Relaxed structures from a DFT study of Hf(NEt2)4 adsorbed on Si0.5Ge0.5(100)-(2×1), with one H on each dimer atom

They can include metastable forms and reference structures, such as a clean host or a free molecule. Learned potentials proposed many of the starting structures, and made any amorphous part.

A slab (C16Ge56H88HfN4Si56), relaxed in r2SCAN+rVV10 with the first 64 atoms held:
221
Lattice="15.6507 0 0 0 15.6507 0 0 0 35" pbc="T T F"
H 3.106 1.932 5.044
H 12.511 1.949 5.015
H 0.802 1.977 5.049
H 4.72 1.985 5.044
H 7.021 1.953 5.046
H 8.6 1.961 5.017
H 10.97 1.971 5.021
H 14.876 1.952 5.017
H 0.786 5.855 5
H 3.148 5.877 5.029
H 4.722 5.863 5.037
H 7.016 5.871 5.036
H 8.607 5.855 5.006
H 10.966 5.875 5.018
H 12.543 5.861 5.042
H 14.841 5.87 5.036
H 0.775 9.786 5.017
H 3.144 9.796 5.021
H 4.685 9.774 5.015
H 7.051 9.777 5.017
H 8.627 9.803 5.049
H 10.931 9.757 5.044
H 12.545 9.81 5.044
H 14.847 9.778 5.046
H 0.782 13.68 5.006
H 3.14 13.701 5.018
H 4.718 13.687 5.042
H 7.015 13.696 5.036
H 8.612 13.68 5
H 10.973 13.703 5.029
H 12.547 13.688 5.037
H 14.841 13.697 5.036
Si 1.956 1.956 5.959
Si 5.869 1.956 5.959
Ge 9.782 1.956 5.959
Ge 13.694 1.956 5.959
Ge 1.956 5.869 5.959
Si 5.869 5.869 5.959
Ge 9.782 5.869 5.959
Si 13.694 5.869 5.959
Ge 1.956 9.782 5.959
Ge 5.869 9.782 5.959
Si 9.782 9.782 5.959
Si 13.694 9.782 5.959
Ge 1.956 13.694 5.959
Si 5.869 13.694 5.959
Ge 9.782 13.694 5.959
Si 13.694 13.694 5.959
Ge 1.956 0 7.343
Si 5.869 0 7.343
Si 9.782 0 7.343
Si 13.694 0 7.343
Si 1.956 3.913 7.343
Ge 5.869 3.913 7.343
Ge 9.782 3.913 7.343
Ge 13.694 3.913 7.343
Si 1.956 7.825 7.343
Si 5.869 7.825 7.343
Ge 9.782 7.825 7.343
Si 13.694 7.825 7.343
Ge 1.956 11.738 7.343
Ge 5.869 11.738 7.343
Si 9.782 11.738 7.343
Ge 13.694 11.738 7.343
Ge 7.826 0.002 8.722
Ge 0.024 3.919 8.743
Si 11.741 3.94 8.716
Si 3.892 3.963 8.704
Ge -0.001 7.824 8.722
Si 3.914 7.766 8.676
Si 11.765 7.793 8.69
Ge 7.85 11.744 8.742
Si 3.915 11.763 8.715
Si 11.718 11.789 8.703
Si 3.94 15.618 8.687
Si 11.739 15.594 8.676
Ge 7.82 3.955 8.789
Ge 7.795 7.789 8.763
Ge 15.646 11.78 8.787
Ge 15.619 15.617 8.76
Ge 11.76 1.936 9.986
Ge 3.936 1.954 9.985
Ge 3.935 9.758 9.986
Ge 11.765 9.782 9.986
Si 7.803 1.96 10.063
Si 15.627 1.951 10.057
Si 3.941 5.873 10.138
Si 7.803 9.776 10.057
Si 15.63 9.785 10.059
Si 11.767 13.699 10.135
Si 7.792 5.88 10.236
Ge 11.756 5.872 10.175
Ge 15.639 5.876 10.225
Ge 3.93 13.698 10.169
Ge 7.814 13.702 10.221
Si 15.617 13.707 10.23
Ge 1.948 1.927 11.362
Si 5.872 1.933 11.358
Ge 9.776 1.961 11.367
Si 13.699 1.964 11.359
Ge 1.949 9.778 11.365
Si 5.874 9.788 11.359
Ge 9.777 9.757 11.36
Si 13.704 9.762 11.357
Ge 2.012 5.872 11.618
Si 5.844 5.894 11.588
Ge 9.758 5.899 11.648
Si 13.686 5.867 11.646
Ge 1.932 13.73 11.637
Si 5.86 13.692 11.639
Ge 9.839 13.697 11.612
Si 13.671 13.723 11.583
Si 5.871 0.102 12.843
Si 13.709 0.122 12.827
Si 13.675 3.796 12.843
Si 5.883 7.946 12.828
Si 13.7 7.935 12.845
Si 5.853 11.626 12.838
Si 1.94 0.123 12.915
Ge 9.784 0.108 12.937
Ge 1.974 3.792 12.927
Ge 5.842 3.808 12.856
Si 9.77 7.952 12.912
Ge 1.979 11.638 12.933
Ge 9.802 11.622 12.926
Ge 13.67 11.641 12.853
Ge 9.8 3.808 12.954
Ge 1.955 7.933 12.95
Ge 3.927 0.713 14.125
Si 7.776 0.684 14.104
Si 15.626 0.697 14.076
Si 3.927 3.155 14.134
Si 11.799 3.203 14.125
Ge 15.597 3.151 14.128
Si 7.805 8.53 14.064
Si 15.598 8.526 14.117
Ge 3.981 8.598 14.149
Ge 11.756 8.552 14.121
Si 3.972 11.04 14.111
Ge 7.773 10.98 14.124
Si 11.757 10.993 14.135
Ge 11.804 0.76 14.151
Ge 7.79 3.133 14.17
Ge 15.627 10.975 14.163
H 9.894 6.079 15.408
H 7.751 0.11 15.48
H 15.579 0.161 15.469
H 3.953 3.67 15.533
H 11.865 3.74 15.516
H 7.763 7.999 15.453
H 15.548 7.989 15.51
H 11.797 11.514 15.533
H 4.016 11.58 15.503
H 3.963 0.15 15.555
H 11.858 0.206 15.584
H 7.699 3.655 15.609
H 15.559 3.675 15.573
H 11.81 7.995 15.55
H 4.031 8.072 15.591
H 7.732 11.497 15.572
H 15.58 11.506 15.606
H 9.701 4.664 16.447
C 9.549 5.744 16.39
H 8.474 5.945 16.443
H 5.843 6.656 16.445
H 3.565 5.727 16.741
H 9.073 2.183 16.784
H 5.911 4.938 16.765
H 5.817 2.782 16.942
H 6.614 1.21 17.069
C 5.669 5.9 17.228
H 6.106 8.701 17.327
H 11.38 6.267 17.386
H 10.176 7.549 17.362
C 10.299 6.462 17.499
C 6.064 1.969 17.628
C 4.194 5.915 17.614
H 7.818 8.505 17.73
H 11.262 1.848 17.799
C 9.129 2.194 17.889
H 5.131 1.518 17.975
H 3.896 6.881 18.027
H 10.821 3.543 18.064
H 8.889 1.166 18.201
C 6.814 8.594 18.152
C 10.557 2.511 18.306
N 6.576 6.09 18.343
H 3.986 5.147 18.363
N 8.158 3.108 18.459
H 6.77 9.509 18.747
C 6.887 2.48 18.807
N 9.87 6.029 18.817
C 6.492 7.381 19.018
Hf 8.109 5.034 19.165
H 11.028 8.571 19.213
H 10.68 2.383 19.384
H 6.274 3.208 19.366
H 7.058 1.644 19.506
H 5.509 7.517 19.493
H 11.79 6.217 19.645
C 10.752 6.509 19.872
H 7.208 7.371 19.859
C 10.696 8.019 20.094
H 9.673 8.33 20.323
H 10.484 6.01 20.808
H 11.337 8.31 20.929
H 9.606 3.822 21.099
N 7.866 4.957 21.184
H 6.089 5.991 21.42
H 7.757 2.252 21.729
C 8.853 4.113 21.847
C 6.862 5.545 22.053
H 7.904 7.405 22.429
C 8.292 2.84 22.476
H 9.411 4.682 22.606
H 6.351 4.77 22.642
H 9.099 2.229 22.886
C 7.41 6.613 22.996
H 7.603 3.063 23.292
H 6.605 7.058 23.584
H 8.138 6.198 23.695

A slab (C16Ge56H88HfN4Si56), relaxed in r2SCAN+rVV10 with the first 64 atoms held:
221
Lattice="15.6507 0 0 0 15.6507 0 0 0 35" pbc="T T F"
H 3.106 1.932 5.044
H 12.511 1.949 5.015
H 0.802 1.977 5.049
H 4.72 1.985 5.044
H 7.021 1.953 5.046
H 8.6 1.961 5.017
H 10.97 1.971 5.021
H 14.876 1.952 5.017
H 0.786 5.855 5
H 3.148 5.877 5.029
H 4.722 5.863 5.037
H 7.016 5.871 5.036
H 8.607 5.855 5.006
H 10.966 5.875 5.018
H 12.543 5.861 5.042
H 14.841 5.87 5.036
H 0.775 9.786 5.017
H 3.144 9.796 5.021
H 4.685 9.774 5.015
H 7.051 9.777 5.017
H 8.627 9.803 5.049
H 10.931 9.757 5.044
H 12.545 9.81 5.044
H 14.847 9.778 5.046
H 0.782 13.68 5.006
H 3.14 13.701 5.018
H 4.718 13.687 5.042
H 7.015 13.696 5.036
H 8.612 13.68 5
H 10.973 13.703 5.029
H 12.547 13.688 5.037
H 14.841 13.697 5.036
Si 1.956 1.956 5.959
Si 5.869 1.956 5.959
Ge 9.782 1.956 5.959
Ge 13.694 1.956 5.959
Ge 1.956 5.869 5.959
Si 5.869 5.869 5.959
Ge 9.782 5.869 5.959
Si 13.694 5.869 5.959
Ge 1.956 9.782 5.959
Ge 5.869 9.782 5.959
Si 9.782 9.782 5.959
Si 13.694 9.782 5.959
Ge 1.956 13.694 5.959
Si 5.869 13.694 5.959
Ge 9.782 13.694 5.959
Si 13.694 13.694 5.959
Ge 1.956 0 7.343
Si 5.869 0 7.343
Si 9.782 0 7.343
Si 13.694 0 7.343
Si 1.956 3.913 7.343
Ge 5.869 3.913 7.343
Ge 9.782 3.913 7.343
Ge 13.694 3.913 7.343
Si 1.956 7.825 7.343
Si 5.869 7.825 7.343
Ge 9.782 7.825 7.343
Si 13.694 7.825 7.343
Ge 1.956 11.738 7.343
Ge 5.869 11.738 7.343
Si 9.782 11.738 7.343
Ge 13.694 11.738 7.343
Ge 7.825 0.002 8.722
Ge 0.024 3.919 8.743
Si 11.741 3.938 8.716
Si 3.892 3.964 8.706
Ge 0 7.824 8.722
Si 3.914 7.766 8.678
Si 11.766 7.793 8.69
Ge 7.851 11.745 8.741
Si 3.915 11.763 8.716
Si 11.717 11.789 8.703
Si 3.941 15.621 8.69
Si 11.739 15.593 8.675
Ge 7.821 3.956 8.787
Ge 7.794 7.79 8.762
Ge 15.645 11.778 8.787
Ge 15.619 15.616 8.76
Ge 11.76 1.933 9.986
Ge 3.938 1.957 9.991
Ge 3.935 9.758 9.988
Ge 11.765 9.781 9.986
Si 7.803 1.962 10.061
Si 15.627 1.95 10.056
Si 3.94 5.873 10.143
Si 7.805 9.778 10.055
Si 15.629 9.783 10.061
Si 11.765 13.699 10.135
Si 7.79 5.88 10.235
Ge 11.758 5.874 10.174
Ge 15.64 5.875 10.226
Ge 3.933 13.7 10.168
Ge 7.816 13.701 10.22
Si 15.615 13.705 10.229
Ge 1.945 1.926 11.363
Si 5.878 1.942 11.363
Ge 9.774 1.951 11.366
Si 13.699 1.963 11.357
Ge 1.948 9.774 11.368
Si 5.878 9.793 11.357
Ge 9.776 9.755 11.361
Si 13.701 9.76 11.36
Ge 2.011 5.87 11.624
Si 5.845 5.894 11.593
Ge 9.758 5.902 11.641
Si 13.688 5.868 11.647
Ge 1.932 13.728 11.632
Si 5.864 13.694 11.639
Ge 9.838 13.698 11.615
Si 13.669 13.722 11.581
Si 5.877 0.107 12.838
Si 13.709 0.12 12.824
Si 13.676 3.796 12.84
Si 5.887 7.951 12.824
Si 5.854 11.628 12.838
Si 1.94 0.117 12.911
Ge 9.78 0.106 12.95
Ge 1.973 3.788 12.932
Ge 5.84 3.813 12.875
Ge 9.805 3.808 12.937
Si 13.699 7.934 12.85
Si 9.768 7.951 12.913
Ge 1.981 11.639 12.93
Ge 9.803 11.62 12.926
Ge 13.667 11.641 12.853
Ge 1.954 7.931 12.957
Ge 3.93 0.703 14.113
Si 7.771 0.695 14.118
Si 15.627 0.689 14.076
Ge 11.807 0.762 14.149
Si 3.92 3.147 14.143
Ge 15.593 3.14 14.125
Si 11.796 3.206 14.116
Si 7.805 8.53 14.073
Ge 11.751 8.546 14.126
Si 15.596 8.537 14.118
Ge 3.985 8.601 14.14
Si 3.971 11.041 14.111
Ge 7.774 10.982 14.124
Si 11.756 10.989 14.138
Ge 7.806 3.142 14.173
Ge 15.628 10.983 14.16
H 5.953 6.076 15.441
H 3.991 0.107 15.527
H 7.719 0.153 15.509
H 15.577 0.154 15.469
H 3.918 3.66 15.539
H 11.842 3.749 15.506
H 7.772 8.002 15.467
H 15.537 8.023 15.517
H 11.796 11.513 15.535
H 4.013 11.578 15.503
H 11.867 0.217 15.585
H 15.536 3.649 15.572
H 7.79 3.662 15.619
H 11.788 7.982 15.555
H 4.053 8.069 15.574
H 7.734 11.503 15.57
H 15.583 11.511 15.604
C 5.594 5.767 16.427
H 4.513 5.94 16.447
H 1.839 6.699 16.394
H 5.772 4.695 16.526
H 1.939 4.984 16.729
H 15.227 5.717 16.666
H 1.968 2.837 16.79
H 5.157 2.233 16.873
H 2.712 1.254 17.043
C 1.669 5.944 17.181
H 2.006 8.746 17.281
H 7.384 6.373 17.449
H 6.149 7.621 17.35
C 2.136 2.047 17.524
C 0.188 5.929 17.545
C 6.296 6.543 17.528
H 3.713 8.64 17.735
H 1.166 1.63 17.808
H 15.513 6.892 17.944
H 7.297 1.923 17.991
C 5.163 2.269 17.977
C 2.695 8.677 18.127
H 6.846 3.623 18.203
H 4.907 1.249 18.304
H 15.639 5.163 18.299
N 2.552 6.164 18.309
C 6.57 2.596 18.452
N 4.169 3.197 18.482
C 2.872 2.584 18.749
H 2.585 9.589 18.718
N 5.842 6.143 18.849
C 2.41 7.449 18.986
H 2.223 3.329 19.242
Hf 4.084 5.13 19.165
H 6.943 8.72 19.187
H 1.416 7.546 19.448
H 2.982 1.764 19.479
H 6.644 2.489 19.537
H 7.733 6.399 19.725
H 3.114 7.464 19.836
C 6.682 6.678 19.911
C 6.592 8.194 20.076
H 5.556 8.494 20.259
H 6.396 6.208 20.856
H 7.199 8.528 20.92
H 5.615 4.015 21.165
N 3.815 5.063 21.181
H 1.988 6.018 21.395
H 3.853 2.317 21.591
C 4.801 4.237 21.87
C 2.802 5.659 22.034
H 3.728 7.605 22.248
C 4.264 2.913 22.407
H 5.279 4.801 22.686
H 2.35 4.902 22.691
H 5.062 2.342 22.887
C 3.315 6.819 22.884
H 3.477 3.067 23.146
H 2.507 7.248 23.482
H 4.1 6.498 23.571

A slab (C16Ge56H88HfN4Si56), relaxed in r2SCAN+rVV10 with the first 64 atoms held:
221
Lattice="15.6507 0 0 0 15.6507 0 0 0 35" pbc="T T F"
H 3.106 1.932 5.044
H 12.511 1.949 5.015
H 0.802 1.977 5.049
H 4.72 1.985 5.044
H 7.021 1.953 5.046
H 8.6 1.961 5.017
H 10.97 1.971 5.021
H 14.876 1.952 5.017
H 0.786 5.855 5
H 3.148 5.877 5.029
H 4.722 5.863 5.037
H 7.016 5.871 5.036
H 8.607 5.855 5.006
H 10.966 5.875 5.018
H 12.543 5.861 5.042
H 14.841 5.87 5.036
H 0.775 9.786 5.017
H 3.144 9.796 5.021
H 4.685 9.774 5.015
H 7.051 9.777 5.017
H 8.627 9.803 5.049
H 10.931 9.757 5.044
H 12.545 9.81 5.044
H 14.847 9.778 5.046
H 0.782 13.68 5.006
H 3.14 13.701 5.018
H 4.718 13.687 5.042
H 7.015 13.696 5.036
H 8.612 13.68 5
H 10.973 13.703 5.029
H 12.547 13.688 5.037
H 14.841 13.697 5.036
Si 1.956 1.956 5.959
Si 5.869 1.956 5.959
Ge 9.782 1.956 5.959
Ge 13.694 1.956 5.959
Ge 1.956 5.869 5.959
Si 5.869 5.869 5.959
Ge 9.782 5.869 5.959
Si 13.694 5.869 5.959
Ge 1.956 9.782 5.959
Ge 5.869 9.782 5.959
Si 9.782 9.782 5.959
Si 13.694 9.782 5.959
Ge 1.956 13.694 5.959
Si 5.869 13.694 5.959
Ge 9.782 13.694 5.959
Si 13.694 13.694 5.959
Ge 1.956 0 7.343
Si 5.869 0 7.343
Si 9.782 0 7.343
Si 13.694 0 7.343
Si 1.956 3.913 7.343
Ge 5.869 3.913 7.343
Ge 9.782 3.913 7.343
Ge 13.694 3.913 7.343
Si 1.956 7.825 7.343
Si 5.869 7.825 7.343
Ge 9.782 7.825 7.343
Si 13.694 7.825 7.343
Ge 1.956 11.738 7.343
Ge 5.869 11.738 7.343
Si 9.782 11.738 7.343
Ge 13.694 11.738 7.343
Ge 7.825 0.001 8.721
Ge 0.023 3.92 8.744
Si 11.741 3.939 8.718
Si 3.892 3.962 8.702
Ge -0.002 7.824 8.723
Si 3.914 7.766 8.673
Si 11.766 7.793 8.692
Ge 7.85 11.744 8.741
Si 3.916 11.766 8.711
Si 11.717 11.787 8.706
Si 3.941 15.619 8.687
Si 11.739 15.594 8.678
Ge 7.821 3.955 8.788
Ge 7.795 7.79 8.761
Ge 15.645 11.778 8.787
Ge 15.619 15.618 8.761
Ge 11.761 1.935 9.991
Ge 3.938 1.954 9.985
Ge 3.937 9.761 9.977
Ge 11.763 9.78 9.993
Si 7.804 1.96 10.061
Si 15.627 1.953 10.058
Si 3.939 5.872 10.133
Si 7.804 9.777 10.056
Si 15.626 9.783 10.061
Si 11.765 13.698 10.138
Si 7.795 5.881 10.234
Ge 11.759 5.874 10.179
Ge 15.634 5.876 10.228
Ge 3.935 13.7 10.168
Ge 7.812 13.701 10.221
Si 15.618 13.706 10.229
Ge 1.95 1.927 11.36
Si 5.875 1.933 11.358
Ge 9.773 1.954 11.369
Si 13.701 1.967 11.365
Ge 1.954 9.781 11.353
Si 5.872 9.793 11.351
Ge 9.771 9.753 11.367
Si 13.702 9.757 11.367
Ge 2.012 5.87 11.613
Si 5.843 5.895 11.579
Ge 9.761 5.905 11.647
Ge 1.936 13.73 11.632
Si 5.862 13.692 11.644
Ge 9.833 13.696 11.615
Si 13.672 13.721 11.58
Si 13.686 5.869 11.659
Si 5.872 0.107 12.847
Si 13.71 0.117 12.823
Si 5.878 7.948 12.812
Si 5.854 11.622 12.84
Si 1.943 0.121 12.911
Ge 9.777 0.104 12.947
Ge 1.977 3.792 12.924
Ge 5.841 3.813 12.851
Ge 9.806 3.811 12.944
Si 13.677 3.796 12.857
Ge 1.96 7.936 12.932
Si 13.695 7.935 12.867
Si 9.767 7.951 12.925
Ge 1.987 11.637 12.924
Ge 9.797 11.62 12.93
Ge 13.673 11.643 12.855
Ge 3.925 0.718 14.123
Si 7.771 0.698 14.117
Si 15.628 0.687 14.072
Ge 11.805 0.75 14.146
Ge 15.606 3.139 14.129
Si 3.93 3.162 14.136
Si 11.793 3.191 14.123
Si 7.789 8.515 14.067
Si 15.613 8.534 14.104
Ge 3.98 8.588 14.142
Ge 11.747 8.562 14.14
Si 3.971 11.031 14.111
Ge 7.77 10.97 14.132
Si 11.756 11.003 14.134
Ge 7.796 3.147 14.162
Ge 15.638 10.98 14.158
H 7.705 7.955 15.448
H 7.723 0.162 15.509
H 15.583 0.152 15.466
H 3.969 3.686 15.533
H 11.826 3.704 15.522
H 14.043 5.677 15.502
H 15.611 7.997 15.491
H 11.797 11.542 15.525
H 4.01 11.574 15.501
H 3.962 0.154 15.552
H 11.864 0.205 15.582
H 15.595 3.648 15.579
H 7.729 3.675 15.605
H 4.037 8.039 15.577
H 11.758 8.039 15.58
H 7.723 11.495 15.576
H 15.611 11.514 15.6
H 12.474 5.943 16.273
C 13.554 5.962 16.438
H 9.806 6.777 16.517
H 13.847 6.992 16.658
H 14.301 9.644 16.818
H 10.538 9.787 16.869
H 8.901 9.135 16.968
H 9.334 4.487 17.227
H 13.636 3.999 17.31
H 12.619 9.755 17.284
C 9.701 9.601 17.545
H 13.667 11.957 17.484
H 11.036 4.813 17.584
C 13.951 5.026 17.566
H 15.051 4.991 17.629
C 9.763 6.571 17.601
H 0.73 9.179 17.646
C 13.636 9.805 17.684
C 10.011 5.09 17.836
H 0.429 7.442 17.782
H 8.731 6.809 17.905
H 9.332 10.563 17.908
C 13.884 11.202 18.243
N 10.685 7.418 18.334
C 0.595 8.358 18.353
H 14.922 11.337 18.552
C 10.118 8.709 18.71
N 13.774 8.735 18.652
N 13.348 5.41 18.83
H 9.852 4.833 18.886
H 1.523 8.249 18.918
H 13.243 11.387 19.109
Hf 12.517 7.242 19.231
C 15.076 8.62 19.298
H 10.857 9.256 19.322
H 13.033 3.423 19.431
H 9.244 8.562 19.367
H 15.521 3.753 19.524
C 13.45 4.361 19.835
H 15.293 9.509 19.91
H 15.024 7.785 20.017
C 14.872 4.103 20.329
H 12.828 4.633 20.693
H 15.301 5.022 20.736
H 10.776 5.928 20.979
H 14.877 3.344 21.114
N 12.256 7.358 21.248
H 13.63 8.851 21.658
C 11.202 6.519 21.802
H 9.648 8.026 21.801
C 12.962 8.186 22.212
H 11.613 5.78 22.507
C 10.066 7.281 22.48
H 14.489 6.738 22.721
H 12.265 8.848 22.747
H 9.27 6.595 22.776
C 13.779 7.394 23.23
H 10.406 7.795 23.381
H 13.145 6.774 23.865
H 14.338 8.069 23.883

A slab (C16Ge56H88HfN4Si56), relaxed in r2SCAN+rVV10 with the first 64 atoms held:
221
Lattice="15.6507 0 0 0 15.6507 0 0 0 35" pbc="T T F"
H 3.106 1.932 5.044
H 12.511 1.949 5.015
H 0.802 1.977 5.049
H 4.72 1.985 5.044
H 7.021 1.953 5.046
H 8.6 1.961 5.017
H 10.97 1.971 5.021
H 14.876 1.952 5.017
H 0.786 5.855 5
H 3.148 5.877 5.029
H 4.722 5.863 5.037
H 7.016 5.871 5.036
H 8.607 5.855 5.006
H 10.966 5.875 5.018
H 12.543 5.861 5.042
H 14.841 5.87 5.036
H 0.775 9.786 5.017
H 3.144 9.796 5.021
H 4.685 9.774 5.015
H 7.051 9.777 5.017
H 8.627 9.803 5.049
H 10.931 9.757 5.044
H 12.545 9.81 5.044
H 14.847 9.778 5.046
H 0.782 13.68 5.006
H 3.14 13.701 5.018
H 4.718 13.687 5.042
H 7.015 13.696 5.036
H 8.612 13.68 5
H 10.973 13.703 5.029
H 12.547 13.688 5.037
H 14.841 13.697 5.036
Si 1.956 1.956 5.959
Si 5.869 1.956 5.959
Ge 9.782 1.956 5.959
Ge 13.694 1.956 5.959
Ge 1.956 5.869 5.959
Si 5.869 5.869 5.959
Ge 9.782 5.869 5.959
Si 13.694 5.869 5.959
Ge 1.956 9.782 5.959
Ge 5.869 9.782 5.959
Si 9.782 9.782 5.959
Si 13.694 9.782 5.959
Ge 1.956 13.694 5.959
Si 5.869 13.694 5.959
Ge 9.782 13.694 5.959
Si 13.694 13.694 5.959
Ge 1.956 0 7.343
Si 5.869 0 7.343
Si 9.782 0 7.343
Si 13.694 0 7.343
Si 1.956 3.913 7.343
Ge 5.869 3.913 7.343
Ge 9.782 3.913 7.343
Ge 13.694 3.913 7.343
Si 1.956 7.825 7.343
Si 5.869 7.825 7.343
Ge 9.782 7.825 7.343
Si 13.694 7.825 7.343
Ge 1.956 11.738 7.343
Ge 5.869 11.738 7.343
Si 9.782 11.738 7.343
Ge 13.694 11.738 7.343
Ge 7.826 0.003 8.721
Ge 0.024 3.921 8.743
Si 11.74 3.939 8.72
Si 3.892 3.967 8.701
Ge -0.001 7.822 8.723
Si 3.913 7.767 8.675
Si 11.765 7.79 8.693
Ge 7.85 11.742 8.741
Si 3.915 11.763 8.711
Si 11.716 11.786 8.705
Si 3.939 15.62 8.685
Si 11.739 15.596 8.677
Ge 7.822 3.956 8.79
Ge 7.796 7.788 8.764
Ge 15.646 11.777 8.785
Ge 15.62 15.618 8.758
Ge 11.758 1.935 9.994
Ge 3.938 1.958 9.978
Ge 3.934 9.76 9.982
Ge 11.761 9.777 9.991
Si 7.808 1.961 10.064
Si 15.629 1.954 10.054
Si 3.939 5.875 10.138
Si 7.804 9.776 10.057
Si 15.627 9.783 10.06
Si 11.765 13.699 10.132
Si 7.798 5.88 10.242
Ge 11.754 5.871 10.185
Ge 15.634 5.874 10.23
Ge 3.932 13.699 10.162
Ge 7.811 13.702 10.216
Si 15.621 13.704 10.222
Ge 1.952 1.935 11.355
Si 5.873 1.934 11.35
Ge 9.774 1.958 11.381
Si 13.704 1.964 11.359
Ge 9.772 9.748 11.369
Ge 1.949 9.779 11.362
Si 5.872 9.793 11.354
Si 13.701 9.757 11.361
Ge 2.01 5.87 11.62
Si 5.844 5.899 11.584
Ge 1.936 13.727 11.628
Si 5.857 13.695 11.633
Ge 9.834 13.7 11.606
Si 13.676 13.719 11.569
Ge 9.76 5.898 11.669
Si 13.684 5.862 11.66
Si 5.869 0.106 12.835
Si 13.72 0.11 12.811
Ge 5.838 3.81 12.844
Si 5.88 7.953 12.822
Si 5.847 11.631 12.832
Ge 13.673 11.645 12.845
Si 1.949 0.124 12.893
Ge 9.776 0.098 12.949
Ge 1.973 3.791 12.934
Si 13.677 3.786 12.857
Ge 1.955 7.935 12.945
Si 13.696 7.935 12.858
Si 9.764 7.954 12.94
Ge 1.981 11.639 12.93
Ge 9.799 11.628 12.917
Ge 9.811 3.802 12.977
Ge 3.926 0.715 14.116
Si 7.763 0.687 14.113
Ge 11.816 0.727 14.134
Si 15.64 0.679 14.059
Ge 15.6 3.133 14.138
Si 3.932 3.159 14.134
Si 11.81 3.166 14.14
Si 15.601 8.533 14.114
Ge 3.979 8.594 14.147
Si 7.788 8.55 14.076
Ge 11.754 8.577 14.131
Si 3.97 11.038 14.111
Ge 7.769 11 14.116
Si 11.756 11.015 14.127
Ge 7.78 3.134 14.166
Ge 15.627 10.981 14.159
H 15.626 0.11 15.435
H 10.641 5.86 15.424
H 3.96 0.146 15.543
H 7.694 0.143 15.501
H 3.979 3.679 15.532
H 11.882 3.653 15.547
H 15.568 8.002 15.507
H 7.702 8.053 15.479
H 11.796 11.541 15.523
H 4.015 11.583 15.5
H 11.891 0.154 15.557
H 7.672 3.65 15.609
H 15.562 3.648 15.588
H 4.04 8.05 15.583
H 11.81 8.059 15.575
H 7.728 11.524 15.561
H 15.579 11.513 15.601
H 9.082 6.401 16.058
H 12.824 5.873 16.194
H 9.603 4.721 16.294
C 9.943 5.758 16.258
H 9.536 1.995 16.504
H 13.789 1.38 16.837
H 10.091 15.283 17.119
H 11.101 1.861 17.279
H 13.677 4.807 17.29
C 12.99 5.66 17.264
H 14.601 7.105 17.416
C 10.017 1.774 17.478
H 14.31 15.475 17.507
C 10.605 6.116 17.582
H 10.898 7.176 17.586
C 14.202 0.89 17.723
H 7.652 2.6 17.846
H 8.626 0.174 17.936
C 9.704 0.331 17.865
H 15.202 1.296 17.892
N 11.747 5.27 17.907
C 13.66 6.865 17.918
H 13.026 7.753 17.872
H 9.854 6.024 18.379
N 9.64 2.764 18.473
H 12.334 0.6 18.731
H 7.886 4.9 18.702
H 10.143 0.087 18.835
C 8.222 2.767 18.774
C 13.284 1.109 18.92
H 14.962 3.278 18.971
H 13.872 6.659 18.969
Hf 11.346 3.688 19.125
N 13.001 2.503 19.191
H 7.955 1.932 19.442
C 7.77 4.072 19.406
C 14.128 3.288 19.689
H 6.72 4.016 19.696
H 13.813 4.343 19.735
H 13.714 0.613 19.803
H 8.363 4.301 20.295
H 11.078 6.504 20.289
N 11.031 4.537 20.966
H 15.024 1.869 21.08
C 14.627 2.885 21.073
C 11.106 5.965 21.24
H 9.666 2.155 21.253
H 11.406 1.831 21.359
H 15.426 3.553 21.401
H 13.256 6.095 21.458
H 13.812 2.94 21.798
H 10.214 6.279 21.808
C 10.554 2.284 21.877
C 12.357 6.396 22.002
H 12.379 7.482 22.123
C 10.811 3.754 22.172
H 9.946 4.167 22.72
H 10.402 1.727 22.803
H 11.665 3.829 22.862
H 12.402 5.952 22.997

The free adsorbate (C16H40HfN4), relaxed in r2SCAN+rVV10:
61
C16H40HfN4
Hf 0.035 -0.158 -0.041
C -4.021 0.664 -1.121
C -2.622 0.573 -1.725
N -1.554 0.877 -0.794
C -1.536 2.244 -0.282
C -1.34 3.327 -1.339
H -4.099 0.022 -0.242
H -4.263 1.684 -0.816
H -4.773 0.351 -1.848
H -2.463 -0.444 -2.096
H -2.571 1.222 -2.612
H -2.442 2.461 0.303
H -0.707 2.323 0.442
H -0.421 3.15 -1.902
H -2.172 3.356 -2.043
H -1.271 4.309 -0.868
C -0.109 -2.486 3.092
C 0.646 -1.212 2.725
N -0.157 -0.245 1.986
C -1.054 0.538 2.824
C -0.36 1.691 3.547
H 0.523 -3.164 3.67
H -0.431 -3 2.185
H -0.995 -2.265 3.69
H 1.061 -0.75 3.633
H 1.516 -1.489 2.117
H -1.549 -0.108 3.564
H -1.857 0.94 2.198
H 0.069 2.388 2.825
H 0.45 1.333 4.184
H -1.064 2.237 4.178
C -1.59 -3.128 -2.1
C -1.11 -2.665 -0.726
N 0.22 -2.074 -0.714
C 1.266 -3.005 -1.078
C 2.656 -2.476 -0.771
H -1.487 -2.328 -2.836
H -1.006 -3.981 -2.449
H -2.637 -3.436 -2.063
H -1.162 -3.515 -0.024
H -1.83 -1.923 -0.333
H 1.214 -3.262 -2.147
H 1.112 -3.953 -0.535
H 2.771 -2.271 0.296
H 3.413 -3.208 -1.06
H 2.853 -1.546 -1.305
C 1.376 0.711 -2.847
C 2.205 1.308 -1.719
N 1.784 0.845 -0.407
C 2.747 1.172 0.634
C 2.883 2.667 0.92
H 1.448 -0.38 -2.856
H 1.72 1.082 -3.814
H 0.32 0.978 -2.746
H 3.264 1.037 -1.873
H 2.165 2.406 -1.794
H 3.738 0.77 0.361
H 2.447 0.668 1.557
H 3.568 2.838 1.753
H 1.912 3.092 1.183
H 3.268 3.211 0.057
